Relaxed point defects in Y3GaS6 (Cmc21)

Each is one defect in a periodic cell, named by the atoms that it adds and removes. Nearby atoms may have rearranged, and its site needn't be the most stable one. Unless it was free, the lattice is the bulk crystal's, which may come from another functional.

P in place of one S atom (Ga6PS35Y18, charge +1), loosely relaxed in r2SCAN:
60
Lattice="-5.3476 6.6439 -6.451 -5.3476 -6.6439 -6.451 -10.6951 0 6.451" pbc="T T T"
S -12.437 0.502 -10.989
Y -10.648 -1.22 -9.688
S -16.083 -0.562 -7.955
S -12.462 -0.463 -7.809
S -7.15 -3.507 -7.687
S -8.933 -0.397 -7.734
S -8.926 3.037 -7.666
Y -5.381 -5.299 -6.462
Y -10.704 1.243 -6.424
Y -18.069 -1.252 -5.908
Y -14.144 -1.328 -5.937
Y -8.739 5.429 -5.872
Y -7.364 -1.344 -5.789
Ga -10.767 -4.053 -5.728
Ga -16.083 2.629 -5.651
Ga -5.223 2.674 -5.745
S -5.355 -2.914 -4.712
S -16.077 0.518 -4.731
S -5.421 0.618 -4.735
S -6.952 3.785 -4.747
S -12.567 -3.185 -4.603
S -16.11 -2.828 -4.636
S -12.508 0.303 -4.574
S -19.66 0.456 -4.571
S -10.547 3.656 -4.58
S -9.034 -3.147 -4.533
S -14.31 3.448 -4.46
S -9.105 0.271 -4.376
Y -10.89 -1.487 -3.3
Y -7.429 1.842 -3.056
Y -12.757 -5.352 -2.781
Y -8.738 -5.329 -2.644
Y -18.028 1.334 -2.635
Y -14.057 1.271 -2.65
Y -3.436 1.368 -2.622
Ga -5.321 -2.734 -2.431
Ga -16.09 -2.642 -2.374
Ga -10.753 3.94 -2.352
S -10.745 -3.777 -1.469
P -5.263 -0.626 -1.501
S -16.014 -0.535 -1.457
S -16.014 2.879 -1.524
S -5.392 2.955 -1.512
S -7.306 -0.133 -1.388
S -14.346 6.286 -1.394
S -14.278 -3.536 -1.337
S -12.224 -0.365 -1.266
S -1.767 -0.377 -1.341
S -12.581 3.153 -1.258
S -7.108 -3.618 -1.24
S -9.059 2.963 -1.199
Y -10.937 1.512 0.245
Y -14.076 -1.369 0.529
Y -7.202 -1.567 0.741
S -9.044 0.238 1.674
S -5.382 0.517 1.768
S -12.48 -3.11 1.937
S -12.569 0.356 1.939
S -14.245 3.57 1.946
Y -10.739 -1.335 3.213

P in place of one S atom (Ga6PS35Y18, charge +3), loosely relaxed in r2SCAN:
60
Lattice="-5.3476 6.6439 -6.451 -5.3476 -6.6439 -6.451 -10.6951 0 6.451" pbc="T T T"
S -12.424 0.442 -10.992
Y -10.655 -1.21 -9.615
S -16.078 -0.53 -7.979
S -12.462 -0.443 -7.775
S -7.113 -3.461 -7.667
S -8.929 -0.39 -7.698
S -8.975 3.107 -7.686
Y -10.7 1.236 -6.379
Y -14.133 -1.313 -5.887
Y -18.011 -1.191 -5.923
Ga -5.157 3.194 -5.914
Y -8.685 5.437 -5.911
Ga -10.775 -4.065 -5.747
Y -7.391 -1.405 -5.735
Ga -16.095 2.588 -5.652
S -5.341 -3.037 -4.788
S -6.965 3.723 -4.766
S -16.071 0.503 -4.682
S -12.552 -3.206 -4.6
S -16.12 -2.794 -4.578
S -19.663 0.426 -4.555
S -10.528 3.67 -4.583
S -9.036 -3.201 -4.522
S -12.49 0.304 -4.537
S -9.092 0.262 -4.357
S -14.339 3.41 -4.428
S -5.487 0.299 -4.174
Y -10.872 -1.51 -3.282
Y -7.557 1.904 -2.96
Y -12.745 -5.367 -2.808
Y -8.734 -5.351 -2.649
Y -14.014 1.241 -2.605
Y -18.056 1.313 -2.626
Y -3.329 1.488 -2.6
Ga -5.36 -2.866 -2.543
Ga -16.052 -2.557 -2.323
Ga -10.767 3.97 -2.348
P -5.419 -0.525 -2.203
S -16.027 2.915 -1.595
S -10.734 -3.804 -1.463
S -5.4 2.946 -1.527
S -14.255 -3.549 -1.365
S -1.76 -0.355 -1.359
S -7.306 -0.178 -1.387
S -14.34 6.263 -1.414
S -15.991 -0.463 -1.305
S -7.091 -3.596 -1.23
S -12.18 -0.378 -1.247
S -12.587 3.176 -1.248
S -9.097 3.02 -1.126
Y -16.045 -5.326 -0.028
Y -10.973 1.539 0.273
Y -14.002 -1.478 0.503
Y -7.294 -1.643 0.813
S -9.04 0.244 1.628
S -5.368 0.436 1.596
S -12.627 0.354 1.919
S -14.22 3.59 1.923
S -12.47 -3.143 1.964
Y -10.744 -1.302 3.164

P in place of one S atom (Ga6PS35Y18, charge +2, atomic moments summing to 0.6 μB), loosely relaxed in r2SCAN:
60
Lattice="-5.3476 6.6439 -6.451 -5.3476 -6.6439 -6.451 -10.6951 0 6.451" pbc="T T T"
S -12.43 0.495 -10.996
Y -10.641 -1.199 -9.672
S -16.078 -0.551 -7.978
S -12.459 -0.452 -7.801
S -7.12 -3.475 -7.665
S -8.931 -0.386 -7.716
S -8.932 3.058 -7.641
Y -5.364 -5.299 -6.46
Y -10.697 1.222 -6.387
Y -14.14 -1.325 -5.93
Y -18.061 -1.234 -5.92
Y -8.686 5.429 -5.885
Y -7.379 -1.336 -5.772
Ga -10.761 -4.053 -5.738
Ga -16.121 2.605 -5.657
Ga -5.217 2.675 -5.729
S -5.356 -2.913 -4.694
S -16.086 0.506 -4.724
S -5.425 0.612 -4.693
S -6.949 3.795 -4.74
S -12.566 -3.209 -4.609
S -16.109 -2.824 -4.625
S -12.509 0.296 -4.559
S -19.656 0.46 -4.566
S -10.558 3.663 -4.602
S -9.037 -3.164 -4.526
S -14.351 3.412 -4.434
S -9.094 0.266 -4.323
Y -10.901 -1.504 -3.295
Y -7.447 1.892 -3.041
Y -12.761 -5.363 -2.792
Y -8.738 -5.347 -2.652
Y -14.053 1.247 -2.622
Y -18.026 1.327 -2.627
Y -3.366 1.477 -2.643
Ga -5.336 -2.822 -2.425
Ga -16.06 -2.616 -2.365
Ga -10.755 3.95 -2.361
P -5.301 -0.575 -1.745
S -10.744 -3.791 -1.473
S -16.019 2.874 -1.501
S -5.394 2.95 -1.521
S -16.01 -0.521 -1.426
S -1.783 -0.346 -1.356
S -7.282 -0.171 -1.403
S -14.356 6.287 -1.408
S -14.262 -3.535 -1.332
S -12.209 -0.374 -1.257
S -12.581 3.163 -1.266
S -7.113 -3.617 -1.201
S -9.065 2.982 -1.192
Y -10.949 1.524 0.237
Y -14.056 -1.374 0.529
Y -7.291 -1.639 0.8
S -9.04 0.229 1.64
S -5.371 0.471 1.668
S -12.567 0.362 1.937
S -14.239 3.593 1.938
S -12.491 -3.116 1.954
Y -10.747 -1.331 3.207
